Relaxed structures: amorphous SiO2/HfO2 with an oxide layer of 75% Ac and 25% Cs

Each slab has the added oxide between SiO2 below and HfO2 above. Learned potentials melted, quenched and relaxed it. DFT then relaxed only its middle, for up to 12 steps.

A slab (Ac6Cs2Hf24O106Si24), relaxed in r2SCAN:
162
Lattice="10.5 0 0 0 10.5 0 0 0 30" pbc="T T F"
O 1.267 0.123 5.173
O 2.345 2.781 5.345
O 0.49 7.967 5.278
O 6.557 0.323 5.367
O 9.202 10.196 5.414
O 3.813 0.568 5.485
O 9.549 5.747 5.666
Si 0.176 9.542 5.745
Si 2.338 1.19 5.803
O 1.743 5.409 5.83
O 5.148 8.707 5.774
O 7.135 4.186 5.991
Si 5.132 10.328 6.03
O 4.388 4.452 6.058
Si 0.481 6.482 6.063
O 7.004 6.656 6.087
Si 2.765 4.144 6.2
Si 7.849 10.387 6.298
Si 8.097 5.47 6.367
Si 6.256 7.944 6.705
Si 5.749 4.013 6.882
O 7.51 8.94 6.969
O 1.971 1.234 7.386
O 5.652 2.505 7.436
O 0.181 9.492 7.359
O 7.8 0.941 7.56
O 0.517 6.892 7.637
O 5.297 0.058 7.656
O 2.685 3.723 7.771
O 8.501 5.274 7.942
O 5.387 7.601 8.036
Si 6.307 1.23 8.207
O 5.978 4.854 8.272
Si 0.326 8.301 8.428
Si 2.272 2.344 8.516
Si 7.355 5.141 9.072
O 9.55 8.142 9.426
O 1.609 8.569 9.407
O 3.443 1.743 9.475
O 1.117 2.786 9.621
Si 5.66 7.36 9.615
O 6.425 1.267 9.78
O 7.064 6.549 9.799
O 4.396 6.519 10.141
O 7.598 3.996 10.165
O 5.884 8.66 10.56
O 2.542 4.768 10.663
Si 3.209 1.263 11.008
Si 1.545 3.55 11.023
Si 9.608 7.908 11.045
Si 1.713 8.968 10.986
O 5.078 4.126 11.054
Si 3.996 5.323 11.133
O 2.325 10.445 11.108
Si 6.21 1.133 11.357
O 10.132 6.423 11.42
Si 6.65 3.98 11.518
O 0.203 9 11.587
O 4.631 0.969 11.682
O 8.232 8.172 11.794
O 2.431 2.425 11.853
O 2.593 7.97 11.87
O 0.366 4.039 12.016
Si 6.755 8.816 11.954
O 7.008 10.435 12.042
O 6.75 2.45 12.087
O 7.102 4.996 12.585
Si 0.017 5.521 12.747
O 3.887 5.854 12.665
Si 2.78 6.981 13.16
O 1.45 6.04 13.349
O 6.141 8.265 13.29
Cs 9.096 2.282 13.85
O 9.466 5.459 13.941
Cs 4.498 10.381 14.412
Ac 7.283 6.383 14.513
O 3.174 7.75 14.479
Ac 2.874 3.799 15.428
O 0.661 3.16 15.826
O 4.909 5.011 15.956
O 8.864 7.481 15.992
O 7.763 4.371 16.485
O 2.09 5.691 16.53
O 8.48 1.135 16.747
O 3.062 1.596 16.741
O 6.037 7.235 16.713
Ac 10.179 5.493 16.786
Ac 3.598 7.427 16.863
O 5.462 10.293 17.125
Ac 0.615 1.204 17.315
Ac 7.713 9.063 17.334
Hf 6.086 5.293 17.514
Hf 7.959 2.747 17.682
Hf 4.083 0.614 18.151
O 6.068 3.294 18.283
O 9.797 3.223 18.373
O 9.977 9.769 18.523
O 2.501 9.86 18.491
O 7.647 6.098 18.691
O 4.519 5.959 18.773
O 0.172 6.146 19.133
O 4.125 2.213 19.514
O 1.065 1.78 19.694
O 7.889 2.408 19.763
O 4.641 9.569 19.759
O 7.708 9.342 19.854
Hf 5.992 2.74 20.322
Hf 9.852 2.755 20.373
Hf 9.691 9.465 20.368
Hf 2.695 9.393 20.514
Hf 7.727 6.098 20.608
Hf 4.622 6.03 20.709
O 0.958 8.358 20.68
Hf 2.529 2.607 20.759
O 6.236 4.694 20.843
O 1.01 4.074 20.9
Hf 0.449 6.114 20.944
O 6.158 7.362 20.989
Hf 6.167 9.527 21.013
O 9.516 0.802 21.225
O 6.029 0.958 21.201
O 9.102 4.621 21.189
O 9.147 7.492 21.241
O 3.059 0.704 21.336
O 3.698 4.275 21.267
O 3.507 7.653 21.252
O 2.259 2.525 22.892
O 7.506 2.53 22.897
O 2.251 6.028 22.896
O 7.503 6.024 22.882
O 2.252 9.519 22.898
O 7.506 9.52 22.891
O 4.784 2.523 23.091
O 10.032 2.527 23.085
O 4.777 6.024 23.084
O 10.03 6.027 23.095
O 4.78 9.522 23.085
O 10.031 9.528 23.098
Hf 3.668 0.773 23.377
Hf 8.919 0.777 23.381
Hf 3.667 4.273 23.375
Hf 8.916 4.277 23.376
Hf 3.662 7.774 23.379
Hf 8.918 7.776 23.376
Hf 1.003 2.526 24.474
Hf 6.252 2.524 24.48
Hf 1.001 6.025 24.483
Hf 6.253 6.023 24.467
Hf 1.004 9.525 24.485
Hf 6.252 9.521 24.473
O 2.296 0.775 24.848
O 7.545 0.773 24.849
O 2.296 4.277 24.848
O 7.546 4.28 24.848
O 7.545 7.77 24.844
O 5.105 0.772 24.904
O 10.356 0.782 24.909
O 5.105 4.275 24.901
O 10.354 4.274 24.905
O 2.295 7.776 24.857
O 5.105 7.773 24.9
O 10.353 7.777 24.91

A slab (Ac6Cs2Hf24O106Si24), relaxed in r2SCAN:
162
Lattice="10.5 0 0 0 10.5 0 0 0 30" pbc="T T F"
O 7.506 3.908 5.138
O 5.923 6.235 5.328
O 10.264 2.8 5.416
Si 8.931 3.667 5.925
Si 6.281 4.722 5.899
O 1.143 0.468 6.046
O 4.933 3.802 5.971
O 3.517 6.931 5.957
O 5.306 8.948 5.97
O 2.437 2.69 6.052
O 9.44 5.187 6.234
Si 5.055 7.336 6.194
O 4.754 1.205 6.264
Si 0.943 2.064 6.331
O 1.452 8.335 6.452
Si 3.985 2.627 6.601
O 1.377 5.684 6.777
Si 4.836 10.209 6.928
Si 2.263 7.018 6.96
Si 1.723 9.815 7.031
O 8.547 2.899 7.307
O 6.855 5.044 7.389
O 3.308 9.922 7.356
Si 10.419 5.594 7.456
O 5.298 7.05 7.781
O 0.447 2.175 7.901
O 3.798 2.827 8.205
O 10.167 6.987 8.232
O 5.816 10.239 8.234
Si 6.586 6.3 8.373
O 7.691 7.498 8.438
Si 9.658 3 8.486
O 2.628 7.058 8.541
O 1.031 9.946 8.453
O 10.247 4.505 8.638
Si 9.083 7.493 9.306
Si 5.165 10.247 9.721
Si 3.755 2.636 9.835
O 9.557 8.918 9.834
O 9 2.6 9.902
O 6.244 5.89 9.894
Si 3.04 7.793 9.92
O 4.072 9.046 9.867
Si 0.556 9.554 9.933
O 4.582 1.21 10.099
O 4.548 3.988 10.336
O 1.663 8.418 10.549
O 9.054 6.482 10.57
O 0.502 0.355 10.787
O 2.486 2.55 10.767
Si 4.98 5.452 10.792
O 3.775 6.585 10.785
O 6.335 9.919 10.806
Si 8.805 3.069 11.426
O 7.307 3.586 11.784
O 9.796 4.3 11.874
Si 9.398 5.921 12.048
O 5.443 5.344 12.369
Si 6.093 9.891 12.415
Ac 1.839 0.838 12.544
O 9.172 1.894 12.464
Cs 2.328 4.724 12.832
Si 6.86 4.709 12.911
O 7.976 5.897 12.86
O 0.02 6.554 12.968
O 7.498 10.353 13.008
O 10.138 10.021 13.212
Si 8.937 0.526 13.338
O 1.101 2.322 14.308
O 6.859 4.121 14.392
O 2.156 9.888 14.521
O 8.802 1.136 14.839
Ac 0.354 8.322 14.763
Ac 9.712 3.443 15
Cs 4.284 7.887 15.147
O 8.504 8.793 15.646
O 4.371 1.886 16.014
Ac 2.029 1.056 16.328
O 6.718 6.734 16.342
O 1.683 6.745 16.377
O 0.97 4.147 16.568
Hf 8.682 0.347 16.72
Si 7.543 8.044 16.71
O 0.052 9.981 16.711
Ac 6.18 4.252 16.82
O 7.166 1.739 16.929
Si 1.925 5.36 17.122
O 9.951 2.036 17.159
O 6.686 9.454 17.18
Hf 5.381 0.861 17.265
O 8.837 4.621 17.345
O 3.436 4.761 17.28
O 3.846 9.909 17.327
O 8.318 7.84 18.168
Hf 0.022 3.469 18.431
O 4.919 2.38 18.657
O 1.352 5.335 18.728
O 8.758 4.609 18.838
O 1.911 2.74 18.86
Ac 0.132 8.943 18.895
O 8.564 10.479 18.886
O 1.941 0.098 19.006
O 5.369 5.01 19.04
Hf 3.637 3.839 19.218
Hf 3.63 9.329 19.236
O 5.47 10.488 19.244
Hf 6.968 8.996 19.383
O 5.138 7.935 19.501
O 2.323 7.829 19.637
O 10.279 2.24 20.074
Hf 1.7 1.312 20.524
Hf 5.534 6.214 20.546
O 7.329 7.35 20.53
O 10.293 7.275 20.545
Hf 8.701 1.072 20.626
O 7.085 2.192 20.593
Hf 8.783 5.924 20.578
Hf 1.556 6.251 20.587
Hf 5.28 1.408 20.656
O 3.528 2.481 20.84
O 3.487 5.257 20.855
O 0.046 4.835 21.037
O 3.567 10.338 21.037
O 0.072 10.387 21.042
O 7.067 4.952 21.121
O 7.184 10.083 21.096
O 1.8 0.9 22.7
O 5.301 0.904 22.7
O 8.801 0.899 22.701
O 1.799 6.148 22.684
O 8.803 6.148 22.687
O 5.296 6.152 22.683
O 1.8 3.618 22.885
O 5.301 3.623 22.887
O 8.804 3.618 22.883
O 1.799 8.873 22.892
O 5.301 8.877 22.895
O 8.799 8.873 22.891
Hf 0.052 4.735 23.166
Hf 3.55 4.734 23.166
Hf 7.053 4.735 23.164
Hf 0.05 9.987 23.183
Hf 3.55 9.987 23.182
Hf 7.051 9.988 23.185
Hf 1.8 2.15 24.282
Hf 5.302 2.152 24.282
Hf 8.802 2.152 24.282
Hf 1.799 7.394 24.273
Hf 5.299 7.395 24.273
Hf 8.8 7.396 24.275
O 0.053 6.099 24.643
O 3.548 6.098 24.641
O 7.048 6.1 24.637
O 0.053 0.853 24.659
O 3.551 0.853 24.658
O 7.051 0.855 24.659
O 0.05 3.297 24.701
O 3.549 3.296 24.698
O 7.054 3.297 24.697
O 0.048 8.54 24.704
O 3.548 8.539 24.703
O 7.051 8.541 24.706

A slab (Ac6Cs2Hf24O106Si24), relaxed in r2SCAN:
162
Lattice="10.5 0 0 0 10.5 0 0 0 30" pbc="T T F"
O 0.204 5.249 5.193
O 2.096 7.242 5.327
O 9.776 2.42 5.448
O 10 7.893 5.549
O 7.37 8.236 5.532
O 7.091 1.838 5.594
O 4.869 7.239 5.663
O 8.949 10.359 5.657
Si 0.604 6.722 5.814
Si 10.411 3.842 6.03
Si 8.625 1.405 6.08
Si 8.78 8.806 6.13
O 4.255 3.054 6.199
Si 3.409 7.758 6.171
O 3.461 9.398 6.196
Si 6.324 7.329 6.384
Si 5.748 2.313 6.481
O 1.421 3.504 6.613
O 7.015 5.874 6.573
O 9.135 4.276 6.943
O 5.224 0.851 7.003
Si 2.862 2.906 7.12
Si 3.783 0.12 7.227
O 2.651 1.291 7.189
O 6.499 3.457 7.353
Si 7.624 4.631 7.397
O 0.657 6.54 7.431
O 3.221 7.095 7.649
O 8.755 1.414 7.723
O 6.136 8.044 7.848
O 8.639 8.682 7.779
Si 1.826 6.92 8.473
O 3.176 3.6 8.578
Si 7.291 8.768 8.738
O 3.758 9.966 8.688
O 7.843 4.937 8.961
O 7.026 10.352 8.986
Si 8.094 1.057 9.137
O 1.539 8.39 9.108
O 1.959 5.767 9.564
O 7.381 2.364 9.75
Si 2.696 9.375 9.762
Si 2.642 4.333 9.948
O 9.29 0.578 10.111
Si 7.565 3.911 10.2
O 7.544 8.136 10.216
O 2 0.186 10.387
O 1.504 3.624 10.851
O 6.266 4.365 10.947
O 3.31 8.421 10.897
O 3.829 4.524 10.977
O 8.784 3.982 11.258
O 5.108 6.735 11.321
Cs 10.153 6.773 11.414
Si 9.31 0.266 11.691
Si 5.113 5.182 11.709
Si 7.157 8.56 11.797
O 5.648 9.154 11.859
Si 1.631 0.227 11.971
Si 4.439 8.062 12.026
O 0.163 9.964 12.063
O 8.08 9.862 12.168
O 9.14 1.644 12.528
O 1.3 1.698 12.478
Si 1.467 3.286 12.473
Si 9.039 3.294 12.723
O 7.473 7.405 12.849
O 2.751 10.097 12.859
O 0.038 3.888 13.038
O 5.267 4.939 13.274
O 2.621 3.744 13.446
O 4.098 7.748 13.565
O 8.021 3.446 13.914
Ac 4.713 2.705 14.325
Ac 6.355 6.609 14.888
Ac 2.506 9.255 15.026
O 6.119 0.809 15.095
Ac 8.527 1.052 15.138
O 10.405 9.82 15.238
O 3.383 0.958 15.591
Cs 1.075 5.221 15.558
O 5.631 4.338 16.041
O 10.303 2.375 16.307
O 5.736 8.721 16.286
O 8.324 7.758 16.392
Hf 5.025 0.166 16.668
O 1.363 7.988 16.708
Hf 10.03 8.838 16.831
O 7.492 2.584 16.874
Si 6.06 3.305 17.22
O 4.957 2.122 17.288
O 8.373 5.119 17.532
Hf 9.233 3.352 17.598
O 3.26 9.869 17.616
O 8.533 10.091 17.596
Hf 7.096 8.621 17.824
Ac 2.162 1.705 17.932
O 0.598 9.998 18.339
O 5.937 10.237 18.523
O 3.323 3.761 18.608
O 0.6 3.914 18.58
O 6.13 3.955 18.733
O 3.36 6.9 18.736
O 6.042 7.053 18.682
O 0.811 6.811 18.825
Hf 2.102 8.583 18.776
Hf 7.384 5.639 19.211
Hf 2.266 5.294 19.257
O 8.544 7.726 19.318
O 8.95 2.447 19.354
O 3.68 1.575 19.941
Ac 9.437 0.064 20.067
Hf 4.71 3.381 20.236
O 3.563 8.942 20.227
Hf 4.961 0.026 20.332
Hf 4.744 7.131 20.33
Hf 10.25 3.53 20.436
O 8.936 5.2 20.384
Hf 10.1 6.954 20.356
O 3.666 5.224 20.67
O 0.691 8.673 20.708
O 0.701 1.806 20.759
O 6.046 1.78 20.838
O 6.151 5.415 20.824
O 0.944 5.242 20.868
O 6.065 8.758 20.864
O 4.881 0.021 22.475
O 10.133 0.022 22.474
O 4.881 3.521 22.477
O 10.132 3.52 22.471
O 4.882 7.02 22.473
O 10.131 7.026 22.473
O 2.16 0.025 22.668
O 7.41 0.018 22.674
O 2.16 3.524 22.67
O 7.408 3.517 22.67
O 2.159 7.026 22.666
O 7.409 7.022 22.672
Hf 1.046 1.774 22.956
Hf 6.294 1.768 22.96
Hf 1.046 5.276 22.954
Hf 6.295 5.269 22.959
Hf 1.043 8.775 22.954
Hf 6.295 8.771 22.959
Hf 3.629 0.022 24.06
Hf 8.883 0.02 24.062
Hf 3.631 3.523 24.061
Hf 8.882 3.519 24.057
Hf 3.629 7.024 24.057
Hf 8.882 7.023 24.06
O 4.926 1.77 24.433
O 10.177 1.774 24.43
O 4.928 5.274 24.433
O 10.178 5.275 24.427
O 4.92 8.771 24.427
O 10.173 8.775 24.429
O 2.484 1.774 24.485
O 7.735 1.771 24.487
O 2.486 5.275 24.481
O 7.737 5.269 24.482
O 2.479 8.774 24.484
O 7.731 8.771 24.492

A slab (Ac6Cs2Hf24O106Si24), relaxed in r2SCAN:
162
Lattice="10.5 0 0 0 10.5 0 0 0 30" pbc="T T F"
O 7.592 0.254 5.231
O 5.003 0.852 5.222
O 8.409 8.034 5.237
O 2.281 0.068 5.508
O 10.147 10.115 5.457
O 7.334 5.437 5.609
O 4.732 4.597 5.671
O 6.743 2.852 5.777
Si 8.635 9.6 5.759
Si 6.46 1.243 5.892
O 2.041 4.934 5.945
Si 3.574 0.929 6.02
O 3.147 2.494 5.975
O 9.927 5.965 6.042
Si 8.407 6.592 6.067
Si 6.264 4.363 6.227
Si 3.355 4.049 6.36
Si 0.918 10.482 6.406
Si 0.693 5.272 6.813
O 0.814 1.424 7.128
O 8.428 9.501 7.368
O 3.861 0.274 7.496
O 6.341 0.931 7.484
O 0.218 3.897 7.477
O 7.872 6.981 7.559
O 0.94 9.397 7.61
O 5.873 8.886 7.675
O 6.105 4.55 7.859
O 3.555 4.084 7.986
O 1.153 6.205 8.04
Si 7.405 8.448 8.064
Si 5.293 10.36 8.136
Si 0.314 2.493 8.219
O 9.287 2.164 8.612
O 3.291 7.491 8.778
Si 4.897 4.13 8.899
Si 1.789 6.978 9.23
Si 0.816 9.559 9.211
O 9.96 10.305 9.545
O 1.104 2.706 9.636
O 7.601 8.54 9.701
O 5.095 10.219 9.699
O 5.171 2.882 9.799
O 0.751 8.056 9.794
Si 9.094 1.121 9.856
O 4.904 5.504 9.889
O 2.054 10.341 9.908
Si 3.944 6.747 10.088
O 7.649 0.567 10.29
O 2.418 6.179 10.556
Si 7.708 9.542 11.024
O 4.412 7.91 11.1
Si 4.888 9.478 11.099
O 9.702 1.807 11.182
Si 0.636 2.566 11.212
Si 2.3 0.115 11.495
O 6.292 9.416 11.848
O 3.883 10.492 11.849
O 1.765 1.598 11.894
Ac 6.345 2.886 11.935
O 0.304 3.891 12.068
O 8.794 9.376 12.162
O 8.151 4.289 12.32
O 1.596 9.384 12.279
Si 9.515 4.289 13.141
O 7.481 1.225 13.213
Ac 1.649 6.27 13.187
O 4.958 4.038 13.527
O 9.945 5.722 13.69
Cs 6.819 6.556 13.803
O 2.281 4.013 13.896
Si 1.413 9.659 13.911
O 0.168 0.178 14.02
Hf 8.637 10.469 14.041
O 9.504 3.205 14.39
O 2.7 10.448 14.447
Si 3.739 4.436 14.535
O 1.284 8.235 14.642
Cs 5.182 1.191 14.723
O 3.604 6.061 14.704
O 7.654 9.13 15.177
Ac 1.464 2.071 15.366
O 8.932 1.134 15.799
Si 8.795 2.761 15.884
O 3.774 3.509 15.894
O 7.356 3.323 16.265
Ac 2.893 8.765 16.63
O 5.1 9.904 16.825
O 1.617 0.234 16.89
O 10.06 3.258 16.885
Hf 6.734 8.855 16.932
O 5.938 7.118 17.342
Ac 5.288 3.475 17.835
Ac 10.41 0.031 18.468
O 1.463 8.19 18.608
O 7.072 9.688 18.691
O 3.784 1.413 18.787
O 3.728 5.476 18.753
O 8.878 1.897 18.881
Hf 10.025 3.561 18.911
O 9.031 5.426 18.922
O 9.22 8.383 18.872
O 4.174 8.691 19.07
Hf 5.173 6.783 19.214
O 0.998 5.035 19.311
Hf 5.244 0.073 19.394
O 6.234 1.893 19.397
O 1.033 2.356 19.426
Hf 0.03 6.908 19.417
O 6.227 4.963 19.505
O 1.498 10.356 20.331
Hf 2.612 1.625 20.39
Hf 2.576 8.691 20.438
Hf 7.825 1.586 20.54
Hf 2.643 5.294 20.458
Hf 7.83 5.442 20.525
O 6.703 7.25 20.461
Hf 7.944 8.859 20.466
O 9.152 0.014 20.916
O 3.474 3.489 20.909
O 8.83 3.554 20.867
O 1.397 7.046 20.88
O 6.584 10.394 20.949
O 3.937 6.903 20.955
O 9.185 7.02 21.023
O 3.932 10.478 20.987
O 2.693 1.748 22.62
O 7.942 1.752 22.631
O 2.69 5.252 22.624
O 7.937 5.254 22.637
O 2.688 8.743 22.62
O 7.936 8.747 22.633
O 5.222 1.748 22.821
O 10.469 1.749 22.825
O 5.22 5.248 22.818
O 10.466 5.249 22.825
O 5.218 8.745 22.826
O 10.465 8.745 22.829
Hf 4.106 3.497 23.102
Hf 9.354 3.498 23.117
Hf 4.103 6.996 23.105
Hf 9.35 6.997 23.119
Hf 4.108 10.496 23.103
Hf 9.356 10.497 23.114
Hf 1.446 1.746 24.208
Hf 6.691 1.746 24.214
Hf 1.441 5.246 24.21
Hf 6.686 5.247 24.218
Hf 1.445 8.743 24.209
Hf 6.69 8.745 24.218
O 0.299 3.499 24.639
O 2.74 3.493 24.577
O 5.543 3.499 24.634
O 7.986 3.494 24.592
O 0.297 6.994 24.641
O 2.74 6.999 24.584
O 5.543 6.993 24.637
O 7.986 7.001 24.597
O 0.299 10.497 24.637
O 2.739 10.494 24.573
O 5.544 10.498 24.637
O 7.986 10.499 24.585

A slab (Ac6Cs2Hf24O106Si24), relaxed in r2SCAN:
162
Lattice="10.5 0 0 0 10.5 0 0 0 30" pbc="T T F"
O 1.678 7.81 5.194
O 2.26 10.498 5.427
O 1.025 2.388 5.636
O 1.518 5.007 5.692
O 9.948 6.637 5.659
O 4.038 8.484 5.846
O 7.526 5.428 5.965
Si 1.042 6.544 5.976
Si 2.509 8.99 5.952
Si 2.102 1.363 6.302
O 3.497 2.172 6.292
O 5.216 6.1 6.327
O 5.747 3.474 6.367
Si 0.705 3.779 6.411
O 9.637 4.157 6.385
O 5.687 0.768 6.452
Si 9.001 5.64 6.513
Si 6.244 4.941 6.812
Si 4.978 2.168 6.906
Si 4.938 7.596 6.854
O 6.199 8.6 7.127
O 2.074 9.091 7.505
O 1.365 6.654 7.574
Si 6.011 10.142 7.593
O 1.629 1.094 7.85
O 0.963 3.523 8.014
O 8.922 6.267 8.005
O 4.189 7.248 8.223
O 7.383 0.137 8.261
O 9.574 1.588 8.31
O 6.573 4.87 8.419
O 4.911 2.234 8.549
Si 1.471 7.997 8.5
O 4.709 10.22 8.619
Si 0.591 2.062 8.654
O 10.448 8.305 8.927
Si 8.236 1.189 9.129
Si 9.19 7.282 9.228
O 7.405 2.513 9.485
O 7.766 8.057 9.503
Si 4.47 1.02 9.598
Si 6.79 3.985 9.815
Si 3.895 7.32 9.764
O 2.408 8.002 9.838
O 2.972 0.856 10.182
O 0.788 2.181 10.25
O 3.657 5.858 10.322
O 8.906 0.355 10.382
O 9.522 6.371 10.52
O 5.136 8.071 10.481
O 5.403 3.971 10.626
Si 6.737 8.147 10.761
O 7.869 4.543 10.906
O 5.319 1.123 10.965
Si 1.708 1.162 11.116
Si 4.261 4.827 11.411
O 0.807 10.35 11.378
O 6.94 9.549 11.509
Si 9.721 10.02 11.538
Si 8.419 5.907 11.627
O 3.003 3.855 11.742
O 7.106 6.901 11.718
O 9.643 8.491 11.967
Si 5.085 0.972 12.59
O 2 1.715 12.597
O 4.714 5.608 12.704
O 8.99 0.164 12.907
Cs 2.515 8.134 12.922
Si 7.442 10.114 12.936
Si 2.971 2.956 13.106
Cs 9.785 3.003 13.062
O 8.908 5.791 13.146
O 4.486 2.346 13.223
O 4.424 10.167 13.185
O 6.606 0.965 13.277
O 7.245 8.953 14.029
O 2.475 3.641 14.429
Ac 9.475 7.948 14.413
Ac 5.861 6.496 14.537
O 0.452 9.93 15.248
O 8.602 1.883 15.63
O 6.062 4.463 15.619
Ac 5.661 10.483 15.75
O 3.521 1.214 15.846
O 3.8 6.096 15.894
O 3.522 9.056 15.886
O 8.129 6.64 16.152
Hf 2.169 10.446 16.324
Hf 9.621 0.465 16.374
Ac 3.918 3.582 16.431
O 8.319 9.412 16.398
Ac 8.027 3.968 16.629
O 5.692 7.939 16.709
O 0.819 1.616 16.814
O 6.013 1.998 17.146
Hf 3.611 7.502 17.168
O 1.527 8.01 17.244
Hf 7.562 7.945 17.535
O 9.965 5.42 18.238
O 2.385 0.137 18.358
O 9.82 0.269 18.403
O 2.628 6.016 18.49
O 6.496 9.752 18.562
Hf 0.712 6.959 18.694
Hf 0.93 1.71 18.811
O 9.233 8.067 18.904
O 2.295 3.127 18.957
O 7.545 3.973 19.056
O 6.459 7.121 19.227
O 3.99 8.384 19.241
O 4.828 3.921 19.283
Ac 6.339 1.756 19.381
O 9.905 2.712 19.543
Hf 9.564 4.551 19.984
Hf 2.936 4.714 19.955
Hf 6.238 5.266 20.027
Hf 9.705 9.664 20.041
O 1.049 8.403 20.096
Hf 5.761 8.889 20.078
Hf 2.649 9.652 20.066
O 0.969 0.457 20.549
O 0.935 5.506 20.487
O 4.521 0.112 20.552
O 8.011 0.132 20.619
O 8.087 5.737 20.72
O 4.436 5.936 20.704
O 2.734 4.367 22.23
O 6.236 4.367 22.231
O 9.736 4.368 22.233
O 2.736 9.617 22.219
O 6.233 9.619 22.22
O 9.736 9.622 22.218
O 2.735 1.643 22.414
O 6.235 1.643 22.417
O 9.735 1.648 22.415
O 2.736 6.891 22.425
O 6.236 6.891 22.423
O 9.736 6.894 22.413
Hf 0.984 0.528 22.701
Hf 4.484 0.527 22.699
Hf 7.985 0.53 22.7
Hf 0.985 5.776 22.714
Hf 4.485 5.777 22.715
Hf 7.986 5.776 22.715
Hf 2.735 3.109 23.809
Hf 6.235 3.109 23.811
Hf 9.736 3.11 23.813
Hf 2.736 8.365 23.806
Hf 6.237 8.366 23.806
Hf 9.736 8.364 23.8
O 0.985 1.96 24.232
O 4.484 1.96 24.23
O 7.985 1.96 24.234
O 0.986 4.402 24.186
O 4.484 4.402 24.184
O 7.984 4.402 24.188
O 0.981 7.215 24.235
O 4.486 7.215 24.238
O 7.989 7.216 24.235
O 0.984 9.655 24.172
O 4.483 9.656 24.173
O 7.982 9.655 24.169

A slab (Ac6Cs2Hf24O106Si24), relaxed in r2SCAN:
162
Lattice="10.5 0 0 0 10.5 0 0 0 30" pbc="T T F"
O 0.426 2.668 5.116
O 3.056 2.138 5.238
O 5.72 2.302 5.181
O 8.345 2.953 5.268
O 6.562 4.777 5.747
Si 6.883 3.196 5.876
Si 4.426 1.811 6.029
Si 9.728 3.36 5.976
Si 1.737 2.535 6.072
O 10.031 4.957 6.101
O 4.343 6.039 6.071
O 3.531 8.483 6.149
O 1.696 6.511 6.25
O 4.562 0.267 6.405
Si 3.181 6.99 6.651
O 1.871 3.975 6.84
Si 5.746 5.693 6.795
Si 0.891 5.282 6.941
O 1.403 1.349 7.148
O 6.633 6.939 7.283
Si 4.098 9.515 7.272
O 4.299 2.592 7.452
O 6.863 2.815 7.471
O 9.836 2.84 7.531
O 9.449 0.381 8.005
Si 0.095 1.511 8.103
O 5.412 4.876 8.157
O 5.341 8.984 8.161
Si 5.512 3.273 8.271
O 3.284 7.019 8.286
O 7.892 8.933 8.333
O 2.936 9.624 8.424
O 0.522 5.616 8.48
Si 6.588 8.017 8.488
O 0.897 8.101 9.005
Si 2.525 8.211 9.12
Si 8.565 10.142 9.117
Si 0.131 6.76 9.531
O 0.644 1.636 9.597
O 9.031 6.747 9.671
O 7.38 0.54 9.795
O 5.32 3.056 9.857
O 6.55 7.39 9.98
O 9.422 9.631 10.412
O 2.972 7.831 10.63
Si 7.856 6.792 10.783
O 0.671 6.542 11.046
Si 0.859 1.716 11.212
Si 7.064 0.936 11.33
Si 5.674 2.804 11.399
O 1.794 3.076 11.441
O 7.326 2.566 11.482
O 7.5 5.496 11.604
O 1.597 0.276 11.678
O 5.454 1.168 11.653
Si 2.078 7.007 11.73
Si 8.936 9.368 11.937
O 9.988 1.852 11.975
O 8.216 7.9 11.974
O 2.749 5.599 12.205
O 7.735 10.396 12.352
O 5.194 3.832 12.535
Si 1.991 4.148 12.674
O 1.89 8.19 12.839
Si 1.281 9.76 12.915
O 10.15 9.405 12.974
Ac 8.993 3.809 13.06
O 0.689 4.558 13.459
Ac 6.086 6.51 13.527
O 2.957 3.293 13.695
Si 4.467 3.715 14.082
O 1.699 10.303 14.337
O 4.416 5.228 14.646
O 7.561 5.324 14.795
O 8.787 2.469 14.913
O 5.256 2.681 14.972
Cs 4.497 10.441 15.221
O 5.793 7.64 15.639
Cs 1.018 2.328 15.931
Ac 0.447 9.118 16.15
Ac 7.26 3.209 16.338
O 0.019 6.753 16.385
Ac 3.895 6.564 16.801
Ac 7.756 6.922 16.912
O 1.816 4.863 17.234
O 2.457 9.077 17.242
O 8.901 9.231 17.244
O 9.447 4.554 17.303
Si 0.308 5.485 17.315
O 5.791 5.09 17.374
O 0.472 0.348 18.813
O 4.044 0.317 19.04
O 7.318 0.352 19.04
O 7.441 3.14 19.031
O 0.31 5.763 18.965
O 3.922 3.16 19.102
O 3.847 5.641 19.072
O 7.577 5.66 19.126
O 4.162 8.243 19.061
O 7.287 8.283 19.1
O 0.42 8.385 19.089
O 0.459 3.186 19.206
Hf 2.239 9.624 19.199
Hf 9.154 9.666 19.21
Hf 5.663 4.497 19.336
Hf 2.216 4.363 19.435
Hf 9.168 4.385 19.509
Hf 5.692 9.683 19.566
Hf 0.461 1.684 20.559
Hf 3.947 1.753 20.596
Hf 7.417 1.759 20.597
Hf 3.916 7.016 20.643
Hf 0.419 7.095 20.629
O 2.191 0.628 20.715
O 9.204 0.65 20.693
Hf 7.47 7.011 20.673
O 2.103 5.863 20.811
O 5.682 5.902 20.796
O 9.261 5.862 20.942
O 5.685 0.62 20.984
O 5.715 3.149 21.025
O 2.244 8.41 20.979
O 9.145 8.422 20.999
O 2.235 3.133 21.084
O 9.124 3.122 21.088
O 5.69 8.402 21.145
O 0.439 2.007 22.75
O 3.941 2.007 22.747
O 0.439 7.258 22.739
O 3.94 7.259 22.74
O 7.444 7.254 22.742
O 7.449 2.005 22.75
O 0.437 4.532 22.942
O 3.938 4.531 22.943
O 7.441 4.531 22.942
O 0.439 9.785 22.934
O 3.943 9.785 22.936
O 7.442 9.782 22.931
Hf 2.187 3.417 23.233
Hf 5.689 3.419 23.234
Hf 9.189 3.414 23.237
Hf 2.189 8.671 23.22
Hf 5.691 8.668 23.223
Hf 9.19 8.665 23.22
Hf 0.439 0.75 24.329
Hf 7.442 0.747 24.329
Hf 3.942 0.754 24.329
Hf 0.438 6.006 24.326
Hf 3.937 6.007 24.326
Hf 7.44 6.004 24.328
O 2.191 2.044 24.704
O 5.689 2.045 24.703
O 9.19 2.042 24.712
O 2.186 7.298 24.692
O 5.686 7.299 24.698
O 9.19 7.297 24.698
O 2.19 10.103 24.748
O 9.188 10.098 24.75
O 2.187 4.857 24.756
O 5.689 4.859 24.756
O 9.187 4.855 24.759
O 5.694 10.103 24.752
